Relaxed structures from a DFT study of these cases:
- Al on Zn's site with added H near the interface of amorphous Al2O3 on amorphous InGaZn4O7
- Al on Zn's site near the interface of amorphous Al2O3 on amorphous InGaZn4O7

They can include metastable forms and reference structures, such as a clean host or a free molecule. Learned potentials proposed many of the starting structures, and made any amorphous part.

A periodic cell (Al53Ga11HIn11O155Zn43), relaxed in r2SCAN:
274
Lattice="11 0 0 0 11 0 0 0 25.5228" pbc="T T T"
Al 3.617 1.357 0.046
Zn 3.556 4.389 0.073
Zn 0.55 1.333 0.25
O 5.506 3.889 0.164
O 8.558 7.75 0.173
Al 10.676 4.571 0.364
Zn 2.211 6.994 0.441
Zn 5.08 8.634 0.411
Ga 6.629 0.494 0.53
Zn 10.501 7.893 0.482
O 6.996 9.723 0.597
In 7.554 5.797 0.694
O 3.199 8.861 0.804
Zn 8.609 2.293 1.445
O 2.986 5.596 1.449
O 6.001 7.193 1.43
O 3.936 1.872 1.701
O 10.406 1.532 1.838
O 6.857 1.363 2.129
O 7.732 3.965 2.062
O 10.852 4.454 2.146
O 0.883 7.583 2.074
In 7.744 8.433 2.151
In 5.677 3.182 2.3
Zn 4.466 6.496 2.404
O 8.68 6.564 2.54
Zn 1.362 5.659 2.623
Zn 2.362 8.884 2.676
Zn 10.714 10.882 2.832
O 9.546 9.326 2.996
O 1.675 10.675 3.018
Ga 3.051 0.944 3.066
Zn 0.335 2.756 3.183
O 4.874 4.855 3.348
Zn 10.513 7.654 3.524
In 8.946 4.789 3.635
O 3.806 7.889 3.633
O 6.971 9.565 3.693
Zn 6.352 0.58 3.84
O 2.156 2.412 3.834
O 4.43 10.951 3.777
Zn 5.226 9.005 4.436
O 5.42 2.459 4.453
O 1.945 5.444 4.485
O 10.187 3.331 4.717
In 3.431 3.834 4.724
Ga 8.677 9.991 4.661
O 10.311 0.14 4.82
Zn 5.752 5.779 4.834
O 0.989 8.377 4.797
O 9.953 6.34 5.034
Zn 2.639 7.254 5.102
Zn 1.086 10.326 5.212
O 7.568 5.006 5.265
O 7.687 0.443 5.358
Zn 4.381 0.685 5.63
O 6.395 7.409 5.565
In 0.365 4.803 5.803
Zn 9.436 1.613 5.864
Ga 8.169 6.847 5.901
O 8.934 8.676 5.947
O 2.53 0.322 6.118
O 4.691 4.694 6.123
In 6.473 3.279 6.194
O 5.007 9.806 6.221
In 10.845 7.971 6.561
O 1.928 3.59 6.703
Zn 1.485 1.699 6.824
O 3.322 7.707 6.849
Zn 6.636 10.822 6.896
O 5.455 1.494 7.108
O 8.223 2.48 7.149
Zn 5.37 8.128 7.188
Zn 3.001 9.664 7.295
O 0.913 9.534 7.372
O 0.639 6.206 7.461
O 10.754 1.5 7.575
O 8.717 6.775 7.733
Zn 4.714 5.144 7.998
O 6.275 4.043 8.269
Zn 2.404 6.806 8.256
O 6.744 9.68 8.44
Zn 9.727 2.902 8.477
O 5.634 6.791 8.548
Zn 0.06 10.81 8.515
Zn 4.237 1.209 8.573
Ga 2.033 3.817 8.563
Zn 6.999 2.311 8.758
Zn 7.34 5.614 8.827
Zn 10.312 5.737 8.915
O 3.891 10.326 8.944
In 8.319 8.478 8.954
O 2.656 2.165 9.09
O 3.187 5.089 9.218
O 8.863 4.49 9.355
O 0.454 3.995 9.462
O 9.517 10.074 9.605
O 5.676 1.445 9.984
O 2.528 7.632 9.953
O 8.616 2.036 10.062
Zn 5.732 10.286 10.069
O 1.129 10.808 10.183
O 10.56 7.109 10.293
O 7.584 7.134 10.407
Zn 5.582 7.357 10.379
Ga 8.604 0.329 10.717
In 2.882 9.593 10.652
In 1.936 1.557 10.931
Ga 8.517 3.687 11.054
Ga 1.191 7.201 11.1
Zn 3.565 5.165 11.204
O 4.811 8.92 11.276
Zn 10.745 9.751 11.254
Ga 5.501 2.515 11.42
O 6.726 3.899 11.398
Zn 0.445 4.399 11.378
O 7.171 10.489 11.397
Zn 9.05 6.95 11.653
O 3.356 0.351 11.876
O 9.646 4.942 11.872
O 4.002 3.403 12.041
O 5.02 6.216 11.951
O 9.852 0.304 12.079
O 1.769 5.721 12.149
O 1.26 8.766 12.073
O 0.712 2.634 12.199
Zn 6.543 5.338 12.717
O 9.412 8.621 12.65
Zn 4.786 7.91 12.944
Ga 10.181 1.804 13.035
O 8.533 2.633 12.977
Zn 7.77 9.608 12.988
O 5.585 1.665 13.235
Al 4.065 0.56 13.437
O 8.007 6.188 13.684
Zn 0.042 8.629 13.665
Zn 9.687 5.282 13.798
Al 4.258 3.285 13.888
Al 1.994 6.035 14.014
O 3.153 7.438 14.032
Ga 7.13 2.375 14.12
O 6.366 8.382 14.099
Zn 1.494 2.718 14.163
O 3.248 1.837 14.277
O 6.022 4.04 14.271
O 2.909 4.448 14.295
O 0.277 6.757 14.264
O 4.206 10.028 14.375
O 0.129 1.284 14.47
O 10.81 3.951 14.456
O 7.238 10.697 14.596
O 1.279 9.664 14.827
Al 7.558 7.329 14.97
Al 2.873 8.918 14.977
H 4.194 6.391 15.241
Al 5.813 9.822 15.242
Al 0.357 10.995 15.569
O 7.801 1.917 15.8
O 8.991 7.812 15.902
Al 8.136 0.203 16
Al 5.97 4.754 16.01
O 4.318 5.78 15.995
O 1.829 5.95 16.009
O 9.709 10.413 15.962
O 4.59 3.321 16.127
Al 0.225 6.744 16.066
Al 10.839 3.857 16.175
Al 2.932 4.388 16.188
O 6.665 6.424 16.168
O 1.54 3.214 16.297
O 5.343 0.224 16.549
O 3.156 8.378 16.632
O 10.172 5.479 16.687
O 6.33 8.942 16.696
O 7.473 4.222 16.905
Al 9.707 8.964 16.989
O 0.915 0.511 17.074
Al 4.851 1.838 17.109
O 0.335 8.234 17.058
O 9.879 2.929 17.253
Al 7.992 2.588 17.522
Al 3.433 6.523 17.499
Al 1.619 1.966 17.574
Al 8.622 5.39 17.595
O 7.734 0.016 17.737
Al 6.384 7.481 17.778
O 3.305 1.552 17.943
O 3.104 4.747 17.941
Al 1.892 8.696 17.879
Al 6.07 10.279 17.992
O 6.182 2.431 18.176
O 4.992 6.554 18.422
O 7.755 6.611 18.531
O 2.344 7.213 18.663
O 9.478 9.447 18.679
O 1.106 2.951 18.938
O 2.251 10.07 18.867
O 8.792 1.917 19.073
Al 10.207 3.087 19.132
O 9.15 4.581 19.134
O 5.927 8.831 19.066
O 5.123 0.192 19.343
Al 8.938 0.155 19.252
Al 3.36 0.382 19.295
Al 2.522 4.203 19.529
Al 5.749 3.11 19.734
O 6.446 4.714 20.048
O 3.949 3.101 20.1
O 1.115 5.301 20.077
Al 5.177 5.944 20.086
O 0.717 8.445 20.146
Al 9.989 8.532 20.084
Al 8.151 5.646 20.179
O 10.675 0.277 20.263
Al 1.987 6.978 20.377
O 9.295 7.026 20.458
Al 1.182 10.174 20.455
O 3.553 5.576 20.624
Al 5.024 8.65 20.585
O 7.761 10.812 20.564
O 2.449 0.449 20.816
Al 6.124 0.362 20.928
O 10.527 3.035 20.95
O 3.294 8.333 20.989
O 5.922 2.096 21.158
O 5.855 7.165 21.18
Al 0.561 4.369 21.445
Al 10.741 1.438 21.693
O 9.523 9.205 21.659
O 5.282 9.988 21.666
Al 4.259 2.639 21.861
O 2.189 3.767 22.03
O 8.371 5.56 22.031
O 1.823 6.643 22.157
Al 9.024 7.308 22.204
Al 8.406 10.488 22.247
O 0.938 10.092 22.373
O 9.227 1.136 22.533
Al 3.28 5.334 22.528
Al 2.347 0.334 22.621
O 3.973 1.147 22.769
O 4.716 4.099 22.801
Al 2.973 8.07 22.778
O 1.067 1.637 22.934
O 6.826 0.334 22.965
O 10.774 4.817 22.971
O 7.624 7.96 23.003
O 4.213 6.826 23.148
Al 5.974 7.223 23.101
O 10.44 7.498 23.27
O 7.542 3.384 23.391
Al 8.94 4.59 23.36
Al 10.613 9.314 23.408
Al 5.057 10.552 23.407
O 3.251 9.841 23.491
Al 7.888 1.668 23.565
Al 0.818 6.357 23.69
Al 1.645 3.269 23.79
O 8.955 9.955 23.912
Al 6.03 4.223 24.011
O 2.269 5.084 24.087
O 5.743 8.867 24.107
O 6.544 5.882 24.2
O 1.946 7.856 24.251
Al 7.697 8.887 24.581
O 3.045 2.744 24.736
Al 2.115 9.568 25.038
O 5.042 0.41 25.084
O 0.404 3.159 25.119
O 9.068 4.723 25.134
O 0.294 9.525 25.105
O 7.992 1.471 25.283
O 2.167 0.337 25.45
O 0.327 6.139 25.434

A periodic cell (Al53Ga11HIn11O155Zn43), relaxed in r2SCAN:
274
Lattice="11 0 0 0 11 0 0 0 25.5228" pbc="T T T"
Al 3.608 1.351 0.047
Zn 3.538 4.374 0.075
Zn 0.542 1.324 0.234
O 5.487 3.866 0.172
O 8.557 7.747 0.178
Al 10.671 4.56 0.364
Zn 2.209 6.978 0.44
Zn 5.078 8.627 0.412
Ga 6.628 0.492 0.529
Zn 10.5 7.886 0.489
O 7.001 9.724 0.594
In 7.553 5.795 0.7
O 3.198 8.849 0.81
Zn 8.603 2.297 1.446
O 5.994 7.188 1.437
O 2.981 5.583 1.456
O 3.914 1.873 1.706
O 10.402 1.532 1.829
O 6.846 1.363 2.13
O 7.722 3.963 2.071
O 10.848 4.444 2.148
O 0.88 7.572 2.083
In 7.739 8.426 2.141
In 5.665 3.178 2.298
Zn 4.462 6.486 2.408
O 8.672 6.559 2.548
Zn 1.353 5.652 2.626
Zn 2.366 8.866 2.675
Zn 10.712 10.87 2.791
O 9.546 9.32 2.964
O 1.67 10.658 3.018
Ga 3.042 0.935 3.069
Zn 0.324 2.749 3.182
O 4.871 4.849 3.359
Zn 10.506 7.65 3.53
In 8.936 4.786 3.645
O 3.8 7.874 3.646
O 6.963 9.56 3.677
Zn 6.336 0.568 3.83
O 4.421 10.938 3.774
O 2.138 2.388 3.862
Zn 5.226 8.991 4.438
O 5.393 2.447 4.463
O 1.941 5.438 4.488
Ga 8.675 9.997 4.62
O 10.18 3.326 4.721
In 3.424 3.828 4.725
O 10.309 0.139 4.785
Zn 5.737 5.782 4.849
O 0.982 8.366 4.811
O 9.948 6.328 5.033
Zn 2.633 7.245 5.12
Zn 1.087 10.314 5.161
O 7.676 0.431 5.343
O 7.558 5.016 5.279
Zn 4.375 0.669 5.632
O 6.38 7.416 5.569
Zn 9.415 1.599 5.827
In 0.36 4.809 5.806
Ga 8.164 6.876 5.885
O 8.943 8.675 5.879
O 2.518 0.294 6.103
O 4.678 4.69 6.134
In 6.456 3.28 6.182
O 4.995 9.797 6.22
In 10.825 7.985 6.572
Zn 1.444 1.701 6.693
O 1.926 3.578 6.697
O 3.311 7.687 6.875
Zn 6.638 10.789 6.884
O 5.454 1.47 7.124
O 8.202 2.456 7.121
Zn 5.359 8.126 7.202
Zn 2.972 9.645 7.292
O 0.91 9.512 7.414
O 10.752 1.475 7.522
O 0.635 6.217 7.458
O 8.721 6.85 7.722
Zn 4.679 5.101 8.025
O 6.26 4.022 8.271
Zn 2.395 6.79 8.291
Zn 9.734 2.894 8.392
O 6.729 9.637 8.431
O 5.617 6.763 8.545
Zn 0.086 10.83 8.524
Zn 4.212 1.176 8.576
Ga 2.021 3.769 8.562
Zn 6.949 2.251 8.699
Zn 7.315 5.648 8.714
Zn 10.325 5.788 8.911
O 3.861 10.291 8.948
In 8.303 8.47 9.05
O 2.667 2.151 9.139
O 8.854 4.532 9.18
O 3.153 5.052 9.241
O 0.402 3.958 9.392
O 9.509 10.098 9.586
O 5.671 1.421 9.98
O 8.612 2.057 10.022
O 2.498 7.556 10.016
Zn 5.697 10.252 10.057
O 1.104 10.809 10.224
O 7.582 7.08 10.45
O 10.524 7.096 10.352
Zn 5.576 7.303 10.386
Ga 8.561 0.341 10.664
In 2.858 9.544 10.657
Ga 8.466 3.777 10.822
In 1.979 1.529 10.981
Ga 1.152 7.163 11.179
Zn 0.393 4.303 11.305
Zn 3.499 5.145 11.262
O 4.804 8.879 11.264
Zn 10.707 9.743 11.251
Ga 5.51 2.476 11.433
O 6.76 3.836 11.444
O 7.163 10.451 11.352
O 9.597 4.849 11.806
Zn 9.034 6.907 11.765
O 3.412 0.307 11.862
O 4.988 6.191 11.952
O 9.734 0.301 12.094
O 4.014 3.373 12.059
O 1.28 8.775 12.071
O 0.691 2.581 12.212
O 1.641 5.611 12.164
O 9.424 8.654 12.624
Zn 6.483 5.299 12.729
Zn 4.866 7.911 12.948
Ga 10.161 1.763 13.025
Zn 7.804 9.664 12.99
O 5.663 1.599 13.208
O 8.632 2.781 13.321
Al 4.137 0.525 13.417
Zn 9.334 4.689 13.748
O 8.019 6.107 13.665
Zn 0.065 8.722 13.651
Al 4.221 3.295 13.917
Al 1.43 5.542 14.055
O 3.269 7.435 14.113
O 6.449 8.382 14.085
Ga 7.084 2.364 14.218
Zn 1.53 2.585 14.247
O 0.278 6.918 14.237
O 3.3 1.782 14.251
O 5.973 4.032 14.277
O 2.847 4.392 14.301
O 0.085 4.232 14.392
O 4.247 10.007 14.373
O 0.082 1.311 14.499
O 7.255 10.717 14.619
H 3.682 6.811 14.783
O 1.312 9.746 14.814
Al 7.619 7.296 14.945
Al 2.877 8.954 15.008
Al 5.842 9.805 15.247
Al 0.355 0.027 15.604
O 9.061 7.889 15.833
O 7.783 1.911 15.885
Al 5.836 4.835 16.018
O 1.426 5.66 16.036
O 4.223 5.778 16.019
Al 10.971 6.877 15.973
O 9.709 10.462 15.994
Al 8.118 0.207 16.056
O 4.576 3.281 16.12
Al 0.083 4.175 16.228
Al 2.973 4.394 16.209
O 6.708 6.447 16.177
O 1.627 3.139 16.275
O 5.359 0.221 16.558
O 9.949 5.59 16.574
O 3.118 8.362 16.634
O 6.298 8.927 16.708
O 7.361 4.235 16.898
Al 9.703 9.02 17.014
O 0.91 0.504 17.118
Al 4.871 1.833 17.134
O 0.317 8.265 17.06
O 10.011 3.133 17.179
Al 8.022 2.678 17.51
Al 3.534 6.489 17.544
Al 1.639 1.959 17.581
Al 8.512 5.401 17.562
Al 6.39 7.49 17.799
O 7.73 10.918 17.769
Al 1.879 8.655 17.893
O 3.321 1.528 17.963
O 3.085 4.737 17.978
Al 6.054 10.263 18.005
O 6.205 2.411 18.214
O 5.046 6.528 18.472
O 7.752 6.637 18.564
O 2.388 7.187 18.668
O 9.493 9.431 18.71
O 8.908 1.883 18.913
O 1.141 2.948 18.948
O 2.252 10.038 18.875
Al 10.253 3.126 19.053
O 9.079 4.549 19.093
O 5.919 8.822 19.085
Al 8.956 0.141 19.239
Al 3.357 0.351 19.298
O 5.121 0.175 19.357
Al 2.521 4.186 19.555
Al 5.75 3.104 19.751
O 3.955 3.096 20.128
O 6.451 4.701 20.086
O 1.106 5.301 20.077
Al 5.189 5.928 20.136
O 0.729 8.421 20.143
Al 10.001 8.494 20.093
Al 8.154 5.63 20.183
O 10.679 0.263 20.28
Al 1.998 6.961 20.378
O 9.336 6.977 20.476
Al 1.183 10.156 20.457
O 3.554 5.57 20.648
Al 5.024 8.641 20.604
O 7.78 10.856 20.567
O 2.452 0.426 20.821
Al 6.128 0.354 20.925
O 10.508 3.047 20.907
O 3.298 8.323 21.004
O 5.93 2.085 21.176
O 5.856 7.163 21.213
Al 0.536 4.374 21.439
Al 10.733 1.457 21.668
O 9.506 9.181 21.653
O 5.295 9.982 21.676
Al 4.276 2.62 21.875
O 2.161 3.773 22.029
O 8.35 5.551 22.041
O 1.816 6.637 22.165
Al 9.019 7.294 22.212
Al 8.423 10.498 22.243
O 0.947 10.058 22.382
O 9.232 1.15 22.537
Al 3.267 5.325 22.539
Al 2.342 0.318 22.62
O 3.969 1.133 22.78
O 4.704 4.086 22.818
Al 2.966 8.062 22.787
O 1.059 1.627 22.919
O 6.835 0.323 22.982
O 10.755 4.808 22.973
O 7.625 7.939 23.026
Al 5.969 7.215 23.122
O 4.204 6.814 23.17
O 10.435 7.49 23.282
O 7.529 3.377 23.405
Al 8.925 4.584 23.368
Al 10.619 9.301 23.416
Al 5.058 10.545 23.414
O 3.253 9.831 23.502
Al 7.89 1.664 23.571
Al 0.809 6.349 23.695
Al 1.63 3.259 23.78
O 8.965 9.952 23.907
Al 6.018 4.211 24.026
O 2.255 5.074 24.095
O 5.741 8.861 24.114
O 6.532 5.869 24.223
O 1.938 7.847 24.261
Al 7.703 8.888 24.58
O 3.026 2.732 24.734
Al 2.114 9.559 25.043
O 5.037 0.407 25.093
O 0.39 3.149 25.11
O 9.06 4.714 25.143
O 0.291 9.519 25.117
O 7.997 1.467 25.291
O 0.32 6.13 25.441
O 2.162 0.327 25.457

A periodic cell (Al53Ga11HIn11O155Zn43, charge +1, net moment 1 μB), relaxed in r2SCAN:
274
Lattice="11 0 0 0 11 0 0 0 25.5228" pbc="T T T"
Al 3.63 1.354 0.043
Zn 3.573 4.393 0.053
Zn 0.562 1.335 0.195
O 5.525 3.898 0.175
O 8.568 7.754 0.177
Al 10.689 4.58 0.354
Zn 2.258 6.962 0.369
Zn 10.522 7.902 0.445
Zn 5.096 8.636 0.381
Ga 6.648 0.499 0.52
O 7.008 9.728 0.583
In 7.566 5.816 0.672
O 3.214 8.842 0.789
Zn 8.617 2.308 1.415
O 2.992 5.599 1.443
O 6.01 7.2 1.435
O 3.959 1.872 1.702
O 10.424 1.558 1.821
O 6.877 1.362 2.126
O 7.762 3.981 2.063
O 10.854 4.469 2.146
O 0.875 7.601 2.097
In 7.747 8.45 2.126
In 5.708 3.194 2.275
Zn 4.463 6.516 2.386
Zn 1.357 5.695 2.584
O 8.688 6.594 2.57
Zn 2.37 8.889 2.617
Zn 10.686 10.892 2.764
Ga 3.053 0.953 3.042
O 9.542 9.348 2.967
O 1.664 10.677 3.024
Zn 0.328 2.77 3.169
O 4.861 4.868 3.319
Zn 10.485 7.667 3.524
In 8.942 4.808 3.64
O 3.793 7.906 3.626
O 6.958 9.595 3.654
O 2.155 2.417 3.81
O 4.389 10.982 3.833
Zn 6.305 0.629 3.863
O 5.498 2.512 4.38
Zn 5.276 8.947 4.426
O 1.948 5.457 4.452
Ga 8.649 10.013 4.615
O 10.194 3.359 4.711
In 3.425 3.832 4.665
O 10.284 0.166 4.78
Zn 5.746 5.732 4.819
O 0.93 8.386 4.856
O 9.953 6.315 5.037
Zn 2.607 7.292 5.076
Zn 1.06 10.341 5.07
O 7.568 5.001 5.28
O 7.673 0.441 5.366
O 6.354 7.373 5.538
Zn 4.266 0.485 5.716
In 0.373 4.815 5.748
O 8.908 8.65 5.84
Zn 9.421 1.567 5.917
Ga 8.128 6.851 5.899
O 4.648 4.654 6.091
O 2.404 0.181 6.189
In 6.442 3.229 6.185
O 5.085 9.744 6.197
O 1.82 3.543 6.641
In 10.763 7.952 6.59
O 3.245 7.707 6.845
Zn 6.64 10.806 6.913
O 5.37 1.453 7.031
Zn 1.497 1.617 7
O 8.194 2.466 7.16
Zn 5.3 8.12 7.194
O 0.565 6.146 7.429
Zn 2.773 9.574 7.432
O 10.69 1.452 7.601
O 0.782 9.372 7.634
O 8.723 6.847 7.725
Zn 4.677 5.124 7.966
O 6.238 4.034 8.227
Zn 2.31 6.791 8.242
Ga 1.968 3.798 8.498
O 5.608 6.768 8.502
O 6.757 9.696 8.477
Zn 4.228 1.156 8.569
Zn 9.704 2.859 8.551
Zn 0.034 10.82 8.638
Zn 6.991 2.341 8.79
Zn 7.302 5.615 8.832
O 2.544 2.077 8.871
Zn 10.244 5.711 8.938
O 3.838 10.27 8.928
O 3.104 5.091 9.092
In 8.311 8.488 9.06
O 0.393 3.978 9.406
O 8.784 4.466 9.365
O 9.478 10.099 9.687
O 5.666 1.422 9.938
O 2.437 7.618 9.93
O 8.565 2.041 10.094
Zn 5.674 10.237 10.107
O 10.472 7.091 10.281
Zn 5.516 7.309 10.347
O 1.14 10.929 10.268
O 7.53 7.096 10.398
In 2.831 9.56 10.679
Ga 8.521 0.345 10.775
In 2.121 1.667 10.95
Ga 8.409 3.683 11.117
Zn 3.445 5.104 11.138
Ga 1.103 7.199 11.097
O 4.769 8.832 11.278
Zn 10.746 9.879 11.347
Ga 5.359 2.517 11.363
O 6.6 3.885 11.439
Zn 0.376 4.368 11.36
O 7.09 10.492 11.431
O 3.654 3.183 11.493
Zn 8.971 6.934 11.702
O 3.486 0.286 11.768
O 4.93 6.116 11.826
O 9.59 4.928 11.858
O 1.187 8.777 12.038
O 0.66 2.607 12.123
O 1.709 5.69 12.089
O 9.72 0.302 12.171
O 9.376 8.601 12.674
Zn 6.385 5.316 12.828
O 8.475 2.628 12.937
Ga 10.158 1.844 13.044
Zn 4.801 7.787 12.976
Zn 7.778 9.652 13.018
O 5.46 1.785 13.254
Al 4.04 0.498 13.38
O 7.972 6.18 13.645
Zn 0.017 8.582 13.688
Zn 9.69 5.306 13.791
O 3.034 7.51 13.86
Al 2.062 6.01 14
O 3.105 1.737 14.116
Ga 7.123 2.366 14.138
Zn 1.458 2.762 14.114
O 6.415 8.434 14.082
Al 4.281 3.097 14.225
O 2.952 4.372 14.212
H 5.143 6.325 14.21
O 0.278 6.691 14.22
O 0.124 1.28 14.442
O 10.707 3.871 14.422
O 6.043 3.986 14.385
O 4.219 10.015 14.356
O 7.2 10.783 14.588
O 1.266 9.652 14.804
Al 7.624 7.375 14.93
Al 2.869 8.899 14.928
Al 5.813 9.829 15.253
Al 0.368 0.002 15.544
O 7.826 1.937 15.803
O 9.102 7.824 15.813
O 1.872 5.926 15.931
Al 8.15 0.218 15.999
O 4.393 3.037 16.026
Al 6.042 4.911 16.018
Al 0.259 6.718 16.033
O 9.714 10.418 15.95
O 4.406 5.588 16.081
Al 10.817 3.822 16.15
Al 2.976 4.381 16.189
O 6.795 6.506 16.191
O 1.524 3.226 16.274
O 5.323 0.176 16.571
O 3.208 8.368 16.57
O 10.194 5.462 16.66
O 6.432 8.971 16.696
O 7.472 4.247 16.937
O 0.385 8.202 17.043
Al 9.767 8.959 16.962
O 0.919 0.516 17.053
Al 4.815 1.762 17.155
O 9.867 2.921 17.26
Al 3.55 6.467 17.442
Al 7.982 2.595 17.528
Al 1.615 1.974 17.56
Al 8.656 5.396 17.599
O 7.75 0.063 17.74
Al 6.451 7.509 17.791
Al 1.964 8.652 17.831
O 3.277 1.529 17.994
O 3.099 4.702 17.959
Al 6.109 10.28 17.992
O 6.15 2.447 18.153
O 5.059 6.58 18.439
O 7.813 6.628 18.549
O 2.432 7.181 18.622
O 9.495 9.439 18.656
O 2.263 10.027 18.848
O 1.095 2.938 18.94
O 8.784 1.932 19.098
Al 10.211 3.085 19.132
O 9.183 4.59 19.14
O 5.979 8.847 19.073
Al 8.957 0.162 19.241
O 5.134 0.193 19.33
Al 3.36 0.336 19.291
Al 2.518 4.177 19.524
Al 5.751 3.119 19.725
O 3.958 3.104 20.125
O 6.467 4.713 20.054
O 1.135 5.299 20.072
Al 5.199 5.946 20.086
O 0.736 8.414 20.137
Al 10.006 8.515 20.063
Al 8.176 5.644 20.179
O 10.69 0.267 20.257
Al 2.025 6.963 20.338
Al 1.194 10.143 20.43
O 9.336 7.008 20.475
O 3.577 5.581 20.636
Al 5.049 8.65 20.575
O 7.779 10.809 20.557
O 2.457 0.417 20.807
Al 6.139 0.362 20.897
O 10.536 3.038 20.963
O 3.318 8.336 20.977
O 5.945 2.094 21.149
O 5.873 7.169 21.189
Al 0.564 4.382 21.438
O 9.539 9.196 21.65
Al 10.758 1.435 21.681
O 5.298 9.997 21.656
Al 4.296 2.632 21.861
O 2.182 3.779 22.044
O 8.371 5.562 22.04
O 1.836 6.647 22.145
Al 9.039 7.309 22.203
Al 8.424 10.488 22.233
O 0.957 10.073 22.368
O 9.247 1.132 22.531
Al 3.29 5.339 22.516
Al 2.362 0.322 22.598
O 3.983 1.148 22.771
O 4.724 4.092 22.82
Al 2.979 8.074 22.755
O 1.082 1.62 22.945
O 6.843 0.332 22.975
O 10.784 4.83 22.977
O 7.639 7.953 23.009
Al 5.984 7.226 23.091
O 4.22 6.833 23.158
O 10.443 7.503 23.291
O 7.557 3.385 23.404
Al 8.956 4.59 23.354
Al 10.627 9.318 23.39
Al 5.075 10.564 23.392
O 3.264 9.85 23.494
Al 7.907 1.666 23.553
Al 0.823 6.362 23.67
Al 1.657 3.27 23.778
O 8.973 9.955 23.904
Al 6.047 4.225 24.01
O 2.287 5.097 24.097
O 5.758 8.874 24.096
O 6.544 5.888 24.215
O 1.946 7.87 24.235
Al 7.711 8.893 24.564
O 3.04 2.741 24.752
Al 2.129 9.572 25.022
O 5.057 0.415 25.086
O 0.408 3.165 25.111
O 9.078 4.732 25.138
O 0.305 9.544 25.104
O 8.017 1.472 25.278
O 0.349 6.148 25.439
O 2.186 0.326 25.509
